Relaxed crystal structures

Ag2PbHgSe2S2 (C2), relaxed in r2SCAN+rVV10:
{"group": "C2", "cell": {"a": 13.431, "b": 5.891, "c": 5.971, "beta": 116.04}, "sites": [["Ag", "4c", 0.2454, 0, 0.2837], ["Hg", "2a", 0, 0.5431, 0], ["Pb", "2b", 0, 0.034, 0.5], ["Se", "4c", 0.1369, 0.7695, 0.8716], ["S", "4c", 0.1218, 0.2717, 0.3626]]}
